Relaxed structures from a DFT study of an adlayer of C6H6 on Si-terminated C49-TiSi2(021) (axes a < c < b)

They can include metastable forms and reference structures, such as a clean host or a free molecule. Learned potentials proposed many of the starting structures, and made any amorphous part.

A slab (C6H6Si60Ti30), relaxed in rev-vdW-DF2 with the first 50 atoms held:
102
Lattice="11.7086 0 0 -1.6479 11.592 0 0 0 27.5" pbc="T T F"
Si 1.822 2.099 6
Si 10.859 4.418 6
Si 8.188 6.736 6
Si 5.517 9.055 6
Si 2.845 11.373 6
Si 8.806 2.053 6.371
Si 6.135 4.371 6.371
Si 3.464 6.689 6.371
Si 0.793 9.008 6.371
Si 9.83 11.326 6.371
Ti 7.108 0.096 7.026
Ti 4.437 2.414 7.026
Ti 1.766 4.732 7.026
Ti -0.906 7.051 7.026
Ti 8.132 9.369 7.026
Ti 11.299 2.226 7.299
Ti 8.627 4.544 7.299
Ti 5.956 6.863 7.299
Ti 3.285 9.181 7.299
Ti 0.614 11.499 7.299
Si 9.6 0.269 7.954
Si 6.929 2.587 7.954
Si 4.258 4.906 7.954
Si 1.586 7.224 7.954
Si -1.085 9.543 7.954
Si 4.876 0.222 8.325
Si 2.205 2.541 8.325
Si -0.466 4.859 8.325
Si 8.571 7.177 8.325
Si 5.9 9.496 8.325
Si 0.732 0.844 9.162
Si 9.77 3.162 9.162
Si 7.098 5.481 9.162
Si 4.427 7.799 9.162
Si 1.756 10.117 9.162
Si 7.717 0.797 9.533
Si 5.045 3.115 9.533
Si 2.374 5.434 9.533
Si -0.297 7.752 9.533
Si 8.74 10.07 9.533
Ti 3.347 1.158 10.188
Ti 0.676 3.477 10.188
Ti 9.713 5.795 10.188
Ti 7.042 8.114 10.188
Ti 4.371 10.432 10.188
Ti 10.209 0.97 10.46
Ti 7.538 3.289 10.46
Ti 4.866 5.607 10.46
Ti 2.195 7.926 10.46
Ti -0.476 10.244 10.46
Si 5.844 1.337 11.136
Si 3.172 3.657 11.136
Si 0.501 5.974 11.136
Si 9.54 8.292 11.136
Si 6.867 10.611 11.136
Si 1.148 1.321 11.516
Si 10.185 3.641 11.516
Si 7.513 5.96 11.516
Si 4.841 8.278 11.517
Si 2.172 10.595 11.516
Si 8.714 1.946 12.326
Si 6.043 4.265 12.329
Si 3.371 6.581 12.317
Si 0.699 8.9 12.317
Si 9.738 11.22 12.329
Si 3.923 1.824 12.813
Si 1.252 4.142 12.817
Si 10.29 6.459 12.817
Si 7.619 8.778 12.814
Si 4.946 11.096 12.816
Ti 11.25 2.17 13.337
Ti 8.579 4.488 13.337
Ti 5.904 6.808 13.34
Ti 3.233 9.121 13.338
Ti 0.567 11.44 13.34
Ti 6.459 2.046 13.614
Ti 3.788 4.37 13.616
Ti 1.12 6.687 13.611
Ti 10.16 9.002 13.616
Ti 7.482 11.32 13.614
Si 4.788 0.128 14.367
Si 2.123 2.445 14.369
Si -0.548 4.765 14.371
Si 8.488 7.082 14.369
Si 5.817 9.397 14.368
Si 8.887 2.145 14.642
Si 6.216 4.463 14.645
Si 3.535 6.782 14.639
Si 0.875 9.091 14.638
Si 9.91 11.419 14.645
H 5.055 8.667 17.631
H 3.569 10.661 17.562
C 3.972 8.543 17.697
C 1.753 9.502 17.74
C 3.139 9.662 17.659
H 1.101 10.378 17.719
C 3.42 7.263 17.812
H 4.073 6.389 17.853
C 2.033 7.102 17.892
H 0.117 8.097 17.915
C 1.2 8.221 17.857
H 1.602 6.102 17.971

A slab (C6H6Si60Ti30), relaxed in rev-vdW-DF2 with the first 50 atoms held:
102
Lattice="11.7086 0 0 -1.6479 11.592 0 0 0 27.5" pbc="T T F"
Si 1.822 2.099 6
Si 10.859 4.418 6
Si 8.188 6.736 6
Si 5.517 9.055 6
Si 2.845 11.373 6
Si 8.806 2.053 6.371
Si 6.135 4.371 6.371
Si 3.464 6.689 6.371
Si 0.793 9.008 6.371
Si 9.83 11.326 6.371
Ti 7.108 0.096 7.026
Ti 4.437 2.414 7.026
Ti 1.766 4.732 7.026
Ti -0.906 7.051 7.026
Ti 8.132 9.369 7.026
Ti 11.299 2.226 7.299
Ti 8.627 4.544 7.299
Ti 5.956 6.863 7.299
Ti 3.285 9.181 7.299
Ti 0.614 11.499 7.299
Si 9.6 0.269 7.954
Si 6.929 2.587 7.954
Si 4.258 4.906 7.954
Si 1.586 7.224 7.954
Si -1.085 9.543 7.954
Si 4.876 0.222 8.325
Si 2.205 2.541 8.325
Si -0.466 4.859 8.325
Si 8.571 7.177 8.325
Si 5.9 9.496 8.325
Si 0.732 0.844 9.162
Si 9.77 3.162 9.162
Si 7.098 5.481 9.162
Si 4.427 7.799 9.162
Si 1.756 10.117 9.162
Si 7.717 0.797 9.533
Si 5.045 3.115 9.533
Si 2.374 5.434 9.533
Si -0.297 7.752 9.533
Si 8.74 10.07 9.533
Ti 3.347 1.158 10.188
Ti 0.676 3.477 10.188
Ti 9.713 5.795 10.188
Ti 7.042 8.114 10.188
Ti 4.371 10.432 10.188
Ti 10.209 0.97 10.46
Ti 7.538 3.289 10.46
Ti 4.866 5.607 10.46
Ti 2.195 7.926 10.46
Ti -0.476 10.244 10.46
Si 5.845 1.337 11.136
Si 3.175 3.655 11.134
Si 0.5 5.973 11.134
Si 9.538 8.293 11.134
Si 6.867 10.612 11.136
Si 1.149 1.323 11.516
Si 10.184 3.641 11.514
Si 7.515 5.96 11.517
Si 4.844 8.278 11.517
Si 2.172 10.597 11.516
Si 8.713 1.944 12.315
Si 6.043 4.266 12.327
Si 3.373 6.584 12.327
Si 0.701 8.902 12.327
Si 9.739 11.222 12.329
Si 3.925 1.825 12.815
Si 1.261 4.141 12.803
Si 10.287 6.467 12.809
Si 7.62 8.781 12.812
Si 4.948 11.097 12.816
Ti 11.249 2.174 13.336
Ti 8.583 4.486 13.34
Ti 5.91 6.807 13.341
Ti 3.237 9.125 13.338
Ti 0.566 11.444 13.339
Ti 6.463 2.047 13.611
Ti 3.791 4.366 13.614
Ti 1.116 6.682 13.612
Ti 10.155 9.004 13.613
Ti 7.483 11.326 13.614
Si -0.545 4.761 14.345
Si 4.794 0.129 14.368
Si 2.121 2.447 14.368
Si 8.486 7.088 14.367
Si 5.821 9.4 14.369
Si 8.88 2.142 14.638
Si 6.218 4.462 14.643
Si 3.542 6.783 14.643
Si 0.874 9.097 14.642
Si 9.911 11.422 14.646
H -0.207 2.201 17.703
C 10.679 2.919 17.72
C 10.947 4.288 17.689
H 0.271 4.641 17.652
C 8.573 4.758 17.75
C 9.894 5.208 17.704
H 10.105 6.279 17.667
H 9.145 1.396 17.795
C 9.356 2.467 17.762
H 7.271 3.034 17.816
C 8.303 3.388 17.782
H 7.752 5.478 17.759

A slab (C6H6Si60Ti30), relaxed in rev-vdW-DF2 with the first 50 atoms held:
102
Lattice="11.7086 0 0 -1.6479 11.592 0 0 0 27.5" pbc="T T F"
Si 1.822 2.099 6
Si 10.859 4.418 6
Si 8.188 6.736 6
Si 5.517 9.055 6
Si 2.845 11.373 6
Si 8.806 2.053 6.371
Si 6.135 4.371 6.371
Si 3.464 6.689 6.371
Si 0.793 9.008 6.371
Si 9.83 11.326 6.371
Ti 7.108 0.096 7.026
Ti 4.437 2.414 7.026
Ti 1.766 4.732 7.026
Ti -0.906 7.051 7.026
Ti 8.132 9.369 7.026
Ti 11.299 2.226 7.299
Ti 8.627 4.544 7.299
Ti 5.956 6.863 7.299
Ti 3.285 9.181 7.299
Ti 0.614 11.499 7.299
Si 9.6 0.269 7.954
Si 6.929 2.587 7.954
Si 4.258 4.906 7.954
Si 1.586 7.224 7.954
Si -1.085 9.543 7.954
Si 4.876 0.222 8.325
Si 2.205 2.541 8.325
Si -0.466 4.859 8.325
Si 8.571 7.177 8.325
Si 5.9 9.496 8.325
Si 0.732 0.844 9.162
Si 9.77 3.162 9.162
Si 7.098 5.481 9.162
Si 4.427 7.799 9.162
Si 1.756 10.117 9.162
Si 7.717 0.797 9.533
Si 5.045 3.115 9.533
Si 2.374 5.434 9.533
Si -0.297 7.752 9.533
Si 8.74 10.07 9.533
Ti 3.347 1.158 10.188
Ti 0.676 3.477 10.188
Ti 9.713 5.795 10.188
Ti 7.042 8.114 10.188
Ti 4.371 10.432 10.188
Ti 10.209 0.97 10.46
Ti 7.538 3.289 10.46
Ti 4.866 5.607 10.46
Ti 2.195 7.926 10.46
Ti -0.476 10.244 10.46
Si 5.843 1.337 11.136
Si 3.173 3.655 11.136
Si 0.501 5.975 11.136
Si 9.539 8.292 11.136
Si 6.868 10.61 11.136
Si 1.148 1.321 11.517
Si 10.186 3.64 11.517
Si 7.514 5.96 11.516
Si 4.841 8.278 11.516
Si 2.17 10.597 11.516
Si 8.715 1.946 12.329
Si 6.043 4.265 12.326
Si 3.371 6.583 12.329
Si 0.7 8.9 12.317
Si 9.736 11.219 12.317
Si 3.923 1.822 12.817
Si 1.252 4.143 12.813
Si 10.289 6.46 12.817
Si 7.619 8.778 12.817
Si 4.948 11.097 12.813
Ti 11.252 2.166 13.34
Ti 8.578 4.488 13.337
Ti 5.907 6.806 13.337
Ti 3.232 9.127 13.34
Ti 0.562 11.439 13.338
Ti 6.459 2.047 13.614
Ti 3.788 4.365 13.614
Ti 1.116 6.689 13.615
Ti 10.158 9.005 13.611
Ti 7.488 11.32 13.616
Si 4.795 0.122 14.367
Si 2.116 2.447 14.367
Si -0.549 4.764 14.369
Si 8.49 7.083 14.371
Si 5.816 9.401 14.368
Si 8.887 2.146 14.645
Si 6.215 4.463 14.642
Si 3.545 6.782 14.645
Si 0.864 9.1 14.639
Si 9.912 11.409 14.638
H 2.912 1.243 17.504
C 2.356 0.311 17.623
H 2.479 10.667 17.604
C 0.962 0.334 17.716
H 0.43 1.288 17.679
C 1.389 10.686 17.678
C 0.676 9.49 17.819
H 1.21 8.539 17.87
C -0.719 9.513 17.91
C -1.399 10.731 17.86
H 9.22 10.75 17.932
H 10.433 8.579 18.009

A slab (C6H6Si60Ti30), relaxed in rev-vdW-DF2 with the first 50 atoms held:
102
Lattice="11.7086 0 0 -1.6479 11.592 0 0 0 27.5" pbc="T T F"
Si 1.822 2.099 6
Si 10.859 4.418 6
Si 8.188 6.736 6
Si 5.517 9.055 6
Si 2.845 11.373 6
Si 8.806 2.053 6.371
Si 6.135 4.371 6.371
Si 3.464 6.689 6.371
Si 0.793 9.008 6.371
Si 9.83 11.326 6.371
Ti 7.108 0.096 7.026
Ti 4.437 2.414 7.026
Ti 1.766 4.732 7.026
Ti -0.906 7.051 7.026
Ti 8.132 9.369 7.026
Ti 11.299 2.226 7.299
Ti 8.627 4.544 7.299
Ti 5.956 6.863 7.299
Ti 3.285 9.181 7.299
Ti 0.614 11.499 7.299
Si 9.6 0.269 7.954
Si 6.929 2.587 7.954
Si 4.258 4.906 7.954
Si 1.586 7.224 7.954
Si -1.085 9.543 7.954
Si 4.876 0.222 8.325
Si 2.205 2.541 8.325
Si -0.466 4.859 8.325
Si 8.571 7.177 8.325
Si 5.9 9.496 8.325
Si 0.732 0.844 9.162
Si 9.77 3.162 9.162
Si 7.098 5.481 9.162
Si 4.427 7.799 9.162
Si 1.756 10.117 9.162
Si 7.717 0.797 9.533
Si 5.045 3.115 9.533
Si 2.374 5.434 9.533
Si -0.297 7.752 9.533
Si 8.74 10.07 9.533
Ti 3.347 1.158 10.188
Ti 0.676 3.477 10.188
Ti 9.713 5.795 10.188
Ti 7.042 8.114 10.188
Ti 4.371 10.432 10.188
Ti 10.209 0.97 10.46
Ti 7.538 3.289 10.46
Ti 4.866 5.607 10.46
Ti 2.195 7.926 10.46
Ti -0.476 10.244 10.46
Si 5.845 1.337 11.136
Si 3.172 3.656 11.136
Si 0.501 5.974 11.136
Si 9.538 8.293 11.136
Si 6.867 10.611 11.136
Si 1.147 1.323 11.516
Si 10.186 3.64 11.516
Si 7.514 5.958 11.516
Si 4.843 8.278 11.516
Si 2.17 10.597 11.516
Si 8.713 1.945 12.317
Si 6.043 4.264 12.329
Si 3.372 6.583 12.326
Si 0.7 8.902 12.329
Si 9.737 11.218 12.318
Si 3.925 1.823 12.813
Si 1.252 4.141 12.816
Si 10.29 6.461 12.812
Si 7.618 8.778 12.817
Si 4.948 11.096 12.817
Ti 11.247 2.166 13.337
Ti 8.581 4.485 13.34
Ti 5.907 6.806 13.337
Ti 3.236 9.125 13.337
Ti 0.561 11.445 13.34
Ti 6.465 2.047 13.616
Ti 3.788 4.365 13.614
Ti 1.117 6.683 13.614
Ti 10.154 9.007 13.616
Ti 7.486 11.323 13.611
Si 4.793 0.128 14.369
Si 2.123 2.441 14.366
Si -0.555 4.765 14.366
Si 8.489 7.082 14.369
Si 5.818 9.402 14.371
Si 8.89 2.136 14.639
Si 6.215 4.464 14.645
Si 3.544 6.782 14.642
Si 0.874 9.101 14.645
Si 9.902 11.42 14.64
H 1.455 1.747 17.625
H 0.005 3.767 17.554
C 0.371 1.643 17.69
C 9.877 2.64 17.734
C 11.266 2.776 17.652
H 9.241 3.529 17.711
C 11.504 0.372 17.806
H -1.215 11.079 17.847
C 10.114 0.236 17.889
H 8.216 1.266 17.916
C 9.302 1.37 17.854
H 8.018 10.836 17.969

A slab (C6H6Si60Ti30), relaxed in rev-vdW-DF2 with the first 50 atoms held:
102
Lattice="11.7086 0 0 -1.6479 11.592 0 0 0 27.5" pbc="T T F"
Si 1.822 2.099 6
Si 10.859 4.418 6
Si 8.188 6.736 6
Si 5.517 9.055 6
Si 2.845 11.373 6
Si 8.806 2.053 6.371
Si 6.135 4.371 6.371
Si 3.464 6.689 6.371
Si 0.793 9.008 6.371
Si 9.83 11.326 6.371
Ti 7.108 0.096 7.026
Ti 4.437 2.414 7.026
Ti 1.766 4.732 7.026
Ti -0.906 7.051 7.026
Ti 8.132 9.369 7.026
Ti 11.299 2.226 7.299
Ti 8.627 4.544 7.299
Ti 5.956 6.863 7.299
Ti 3.285 9.181 7.299
Ti 0.614 11.499 7.299
Si 9.6 0.269 7.954
Si 6.929 2.587 7.954
Si 4.258 4.906 7.954
Si 1.586 7.224 7.954
Si -1.085 9.543 7.954
Si 4.876 0.222 8.325
Si 2.205 2.541 8.325
Si -0.466 4.859 8.325
Si 8.571 7.177 8.325
Si 5.9 9.496 8.325
Si 0.732 0.844 9.162
Si 9.77 3.162 9.162
Si 7.098 5.481 9.162
Si 4.427 7.799 9.162
Si 1.756 10.117 9.162
Si 7.717 0.797 9.533
Si 5.045 3.115 9.533
Si 2.374 5.434 9.533
Si -0.297 7.752 9.533
Si 8.74 10.07 9.533
Ti 3.347 1.158 10.188
Ti 0.676 3.477 10.188
Ti 9.713 5.795 10.188
Ti 7.042 8.114 10.188
Ti 4.371 10.432 10.188
Ti 10.209 0.97 10.46
Ti 7.538 3.289 10.46
Ti 4.866 5.607 10.46
Ti 2.195 7.926 10.46
Ti -0.476 10.244 10.46
Si 5.844 1.337 11.136
Si 3.174 3.655 11.136
Si 0.501 5.974 11.136
Si 9.539 8.292 11.136
Si 6.867 10.612 11.136
Si 1.147 1.323 11.516
Si 10.184 3.641 11.516
Si 7.514 5.958 11.516
Si 4.843 8.277 11.516
Si 2.172 10.597 11.516
Si 8.714 1.945 12.318
Si 6.041 4.263 12.318
Si 3.372 6.583 12.329
Si 0.7 8.902 12.326
Si 9.737 11.22 12.329
Si 3.925 1.823 12.817
Si 1.254 4.142 12.813
Si 10.289 6.459 12.816
Si 7.618 8.78 12.813
Si 4.947 11.097 12.817
Ti 11.247 2.171 13.34
Ti 8.576 4.484 13.338
Ti 5.91 6.803 13.34
Ti 3.236 9.125 13.337
Ti 0.565 11.443 13.337
Ti 6.463 2.05 13.611
Ti 3.794 4.365 13.616
Ti 1.117 6.683 13.614
Ti 10.154 9.002 13.614
Ti 7.482 11.326 13.616
Si 4.795 0.128 14.371
Si 2.122 2.446 14.369
Si -0.548 4.759 14.366
Si 8.483 7.083 14.366
Si 5.817 9.401 14.369
Si 8.878 2.146 14.64
Si 6.218 4.455 14.639
Si 3.544 6.783 14.645
Si 0.873 9.101 14.642
Si 9.911 11.419 14.645
H 10.431 4.237 17.625
H 8.789 6.105 17.589
C 9.363 4.026 17.694
C 8.441 5.074 17.674
H 9.638 1.885 17.822
C 8.916 2.704 17.795
C 7.073 4.801 17.759
H 6.353 5.622 17.754
H 7.198 1.399 17.95
C 7.546 2.431 17.881
H 5.556 3.267 17.924
C 6.626 3.479 17.864

A slab (C12H12Si60Ti30), relaxed in rev-vdW-DF2 with the first 50 atoms held:
114
Lattice="11.7086 0 0 -1.6479 11.592 0 0 0 27.5" pbc="T T F"
Si 1.822 2.099 6
Si 10.859 4.418 6
Si 8.188 6.736 6
Si 5.517 9.055 6
Si 2.845 11.373 6
Si 8.806 2.053 6.371
Si 6.135 4.371 6.371
Si 3.464 6.689 6.371
Si 0.793 9.008 6.371
Si 9.83 11.326 6.371
Ti 7.108 0.096 7.026
Ti 4.437 2.414 7.026
Ti 1.766 4.732 7.026
Ti -0.906 7.051 7.026
Ti 8.132 9.369 7.026
Ti 11.299 2.226 7.299
Ti 8.627 4.544 7.299
Ti 5.956 6.863 7.299
Ti 3.285 9.181 7.299
Ti 0.614 11.499 7.299
Si 9.6 0.269 7.954
Si 6.929 2.587 7.954
Si 4.258 4.906 7.954
Si 1.586 7.224 7.954
Si -1.085 9.543 7.954
Si 4.876 0.222 8.325
Si 2.205 2.541 8.325
Si -0.466 4.859 8.325
Si 8.571 7.177 8.325
Si 5.9 9.496 8.325
Si 0.732 0.844 9.162
Si 9.77 3.162 9.162
Si 7.098 5.481 9.162
Si 4.427 7.799 9.162
Si 1.756 10.117 9.162
Si 7.717 0.797 9.533
Si 5.045 3.115 9.533
Si 2.374 5.434 9.533
Si -0.297 7.752 9.533
Si 8.74 10.07 9.533
Ti 3.347 1.158 10.188
Ti 0.676 3.477 10.188
Ti 9.713 5.795 10.188
Ti 7.042 8.114 10.188
Ti 4.371 10.432 10.188
Ti 10.209 0.97 10.46
Ti 7.538 3.289 10.46
Ti 4.866 5.607 10.46
Ti 2.195 7.926 10.46
Ti -0.476 10.244 10.46
Si 5.845 1.336 11.136
Si 3.172 3.657 11.137
Si 0.502 5.974 11.137
Si 9.539 8.293 11.137
Si 6.867 10.611 11.136
Si 1.147 1.322 11.517
Si 10.185 3.64 11.517
Si 7.513 5.958 11.517
Si 4.842 8.278 11.516
Si 2.17 10.596 11.516
Si 8.711 1.944 12.318
Si 6.042 4.265 12.332
Si 3.372 6.582 12.323
Si 0.699 8.902 12.325
Si 9.737 11.217 12.32
Si 3.923 1.826 12.809
Si 1.251 4.139 12.82
Si 10.289 6.459 12.817
Si 7.621 8.777 12.814
Si 4.947 11.095 12.82
Ti 11.246 2.165 13.338
Ti 8.58 4.484 13.341
Ti 5.905 6.808 13.339
Ti 3.234 9.123 13.334
Ti 0.563 11.443 13.34
Ti 6.461 2.045 13.616
Ti 3.786 4.369 13.617
Ti 1.118 6.684 13.612
Ti 10.159 9.005 13.617
Ti 7.485 11.321 13.613
Si 4.784 0.131 14.364
Si 2.127 2.438 14.369
Si -0.552 4.766 14.373
Si 8.487 7.083 14.371
Si 5.822 9.394 14.367
Si 8.886 2.135 14.638
Si 6.215 4.465 14.649
Si 3.538 6.789 14.643
Si 0.88 9.096 14.646
Si 9.903 11.417 14.641
H 0.552 3.306 17.453
H 4.766 10.69 17.51
H 1.411 0.978 17.619
C -0.142 2.479 17.619
C 0.339 1.171 17.709
C 10.197 2.727 17.726
H 9.82 3.749 17.652
H 5.386 8.284 17.668
C 4.338 8.584 17.738
C 3.991 9.934 17.654
C 2.652 10.317 17.737
H 2.382 11.373 17.669
C 11.157 0.111 17.903
C 9.307 1.665 17.921
C 3.343 7.614 17.898
C 1.656 9.347 17.893
C 9.787 0.357 18.009
H 8.236 1.862 18.005
H 3.616 6.559 17.971
C 2.002 7.996 17.974
H 0.608 9.647 17.964
H 9.883 10.679 17.972
H 1.224 7.239 18.088
H 7.445 11.118 18.151

A slab (C12H12Si60Ti30), relaxed in rev-vdW-DF2 with the first 50 atoms held:
114
Lattice="11.7086 0 0 -1.6479 11.592 0 0 0 27.5" pbc="T T F"
Si 1.822 2.099 6
Si 10.859 4.418 6
Si 8.188 6.736 6
Si 5.517 9.055 6
Si 2.845 11.373 6
Si 8.806 2.053 6.371
Si 6.135 4.371 6.371
Si 3.464 6.689 6.371
Si 0.793 9.008 6.371
Si 9.83 11.326 6.371
Ti 7.108 0.096 7.026
Ti 4.437 2.414 7.026
Ti 1.766 4.732 7.026
Ti -0.906 7.051 7.026
Ti 8.132 9.369 7.026
Ti 11.299 2.226 7.299
Ti 8.627 4.544 7.299
Ti 5.956 6.863 7.299
Ti 3.285 9.181 7.299
Ti 0.614 11.499 7.299
Si 9.6 0.269 7.954
Si 6.929 2.587 7.954
Si 4.258 4.906 7.954
Si 1.586 7.224 7.954
Si -1.085 9.543 7.954
Si 4.876 0.222 8.325
Si 2.205 2.541 8.325
Si -0.466 4.859 8.325
Si 8.571 7.177 8.325
Si 5.9 9.496 8.325
Si 0.732 0.844 9.162
Si 9.77 3.162 9.162
Si 7.098 5.481 9.162
Si 4.427 7.799 9.162
Si 1.756 10.117 9.162
Si 7.717 0.797 9.533
Si 5.045 3.115 9.533
Si 2.374 5.434 9.533
Si -0.297 7.752 9.533
Si 8.74 10.07 9.533
Ti 3.347 1.158 10.188
Ti 0.676 3.477 10.188
Ti 9.713 5.795 10.188
Ti 7.042 8.114 10.188
Ti 4.371 10.432 10.188
Ti 10.209 0.97 10.46
Ti 7.538 3.289 10.46
Ti 4.866 5.607 10.46
Ti 2.195 7.926 10.46
Ti -0.476 10.244 10.46
Si 5.843 1.338 11.136
Si 3.174 3.655 11.136
Si 0.501 5.974 11.136
Si 9.538 8.291 11.135
Si 6.868 10.611 11.135
Si 1.147 1.321 11.518
Si 10.184 3.639 11.518
Si 7.514 5.959 11.515
Si 4.841 8.277 11.517
Si 2.169 10.595 11.517
Si 8.714 1.944 12.33
Si 6.041 4.262 12.315
Si 3.371 6.583 12.332
Si 0.697 8.898 12.319
Si 9.735 11.218 12.322
Si 3.92 1.818 12.819
Si 1.252 4.139 12.815
Si 10.293 6.456 12.812
Si 7.615 8.783 12.808
Si 4.947 11.093 12.813
Ti 11.249 2.165 13.345
Ti 8.572 4.489 13.34
Ti 5.909 6.802 13.338
Ti 3.23 9.124 13.342
Ti 0.56 11.436 13.338
Ti 6.456 2.046 13.61
Ti 3.791 4.361 13.613
Ti 1.116 6.685 13.616
Ti 10.153 8.999 13.614
Ti 7.484 11.318 13.617
Si 4.797 0.118 14.368
Si 2.116 2.444 14.372
Si -0.548 4.76 14.37
Si 8.486 7.085 14.351
Si 5.816 9.396 14.371
Si 8.882 2.144 14.647
Si 6.209 4.452 14.637
Si 3.545 6.779 14.65
Si 0.861 9.097 14.64
Si 9.91 11.406 14.642
H 3.484 0.697 17.424
H 1.114 1.424 17.631
H 9.758 6.434 17.61
H 7.695 7.832 17.641
H 2.424 9.882 17.644
C 1.055 11.553 17.618
C 1.372 0.367 17.731
C 8.778 5.96 17.702
C 7.622 6.745 17.716
C 1.383 10.2 17.737
H 9.586 3.958 17.754
C 8.681 4.569 17.778
C 6.367 6.139 17.802
H 5.463 6.752 17.799
H 7.347 2.874 17.913
C 7.426 3.962 17.866
H 5.288 4.271 17.939
C 6.269 4.746 17.875
C 0.38 9.254 17.973
C -1.279 11.013 17.966
H 0.639 8.197 18.067
C -0.951 9.661 18.089
H 9.389 11.333 18.058
H 9.975 8.924 18.274

A slab (C12H12Si60Ti30), relaxed in rev-vdW-DF2 with the first 50 atoms held:
114
Lattice="11.7086 0 0 -1.6479 11.592 0 0 0 27.5" pbc="T T F"
Si 1.822 2.099 6
Si 10.859 4.418 6
Si 8.188 6.736 6
Si 5.517 9.055 6
Si 2.845 11.373 6
Si 8.806 2.053 6.371
Si 6.135 4.371 6.371
Si 3.464 6.689 6.371
Si 0.793 9.008 6.371
Si 9.83 11.326 6.371
Ti 7.108 0.096 7.026
Ti 4.437 2.414 7.026
Ti 1.766 4.732 7.026
Ti -0.906 7.051 7.026
Ti 8.132 9.369 7.026
Ti 11.299 2.226 7.299
Ti 8.627 4.544 7.299
Ti 5.956 6.863 7.299
Ti 3.285 9.181 7.299
Ti 0.614 11.499 7.299
Si 9.6 0.269 7.954
Si 6.929 2.587 7.954
Si 4.258 4.906 7.954
Si 1.586 7.224 7.954
Si -1.085 9.543 7.954
Si 4.876 0.222 8.325
Si 2.205 2.541 8.325
Si -0.466 4.859 8.325
Si 8.571 7.177 8.325
Si 5.9 9.496 8.325
Si 0.732 0.844 9.162
Si 9.77 3.162 9.162
Si 7.098 5.481 9.162
Si 4.427 7.799 9.162
Si 1.756 10.117 9.162
Si 7.717 0.797 9.533
Si 5.045 3.115 9.533
Si 2.374 5.434 9.533
Si -0.297 7.752 9.533
Si 8.74 10.07 9.533
Ti 3.347 1.158 10.188
Ti 0.676 3.477 10.188
Ti 9.713 5.795 10.188
Ti 7.042 8.114 10.188
Ti 4.371 10.432 10.188
Ti 10.209 0.97 10.46
Ti 7.538 3.289 10.46
Ti 4.866 5.607 10.46
Ti 2.195 7.926 10.46
Ti -0.476 10.244 10.46
Si 5.844 1.337 11.136
Si 3.172 3.656 11.136
Si 0.501 5.974 11.137
Si 9.54 8.292 11.137
Si 6.866 10.612 11.136
Si 1.146 1.322 11.517
Si 10.183 3.64 11.517
Si 7.513 5.959 11.517
Si 4.843 8.277 11.516
Si 2.171 10.597 11.515
Si 8.712 1.943 12.32
Si 6.04 4.263 12.318
Si 3.372 6.582 12.326
Si 0.699 8.902 12.323
Si 9.737 11.219 12.332
Si 3.922 1.827 12.811
Si 1.252 4.141 12.818
Si 10.288 6.458 12.819
Si 7.621 8.78 12.808
Si 4.946 11.096 12.82
Ti 11.246 2.171 13.342
Ti 8.572 4.485 13.339
Ti 5.907 6.805 13.339
Ti 3.234 9.123 13.332
Ti 0.566 11.442 13.338
Ti 6.459 2.049 13.614
Ti 3.791 4.369 13.617
Ti 1.117 6.685 13.612
Ti 10.159 9.001 13.617
Ti 7.482 11.322 13.617
Si 4.783 0.131 14.362
Si 2.125 2.443 14.372
Si -0.548 4.761 14.372
Si 8.48 7.086 14.367
Si 5.821 9.39 14.364
Si 8.876 2.144 14.639
Si 6.212 4.457 14.64
Si 3.539 6.79 14.645
Si 0.881 9.096 14.643
Si 9.912 11.419 14.649
H 9.679 5.457 17.477
H 7.401 6.449 17.546
H 4.717 0.055 17.647
C 8.809 4.816 17.638
H 5.198 10.356 17.613
C 7.529 5.372 17.675
C 4.243 9.835 17.708
C 3.049 10.558 17.722
H 9.977 3.004 17.767
C 8.975 3.438 17.793
H 5.151 7.878 17.789
C 4.215 8.442 17.803
C 1.826 9.888 17.823
H 0.893 10.455 17.833
C 6.414 4.549 17.863
H 5.412 4.984 17.894
C 2.994 7.771 17.911
C 1.799 8.494 17.919
C 7.86 2.615 17.984
C 6.581 3.17 18.018
H 2.971 6.682 17.992
H 0.844 7.971 17.999
H 7.99 1.537 18.102
H 5.708 2.529 18.157
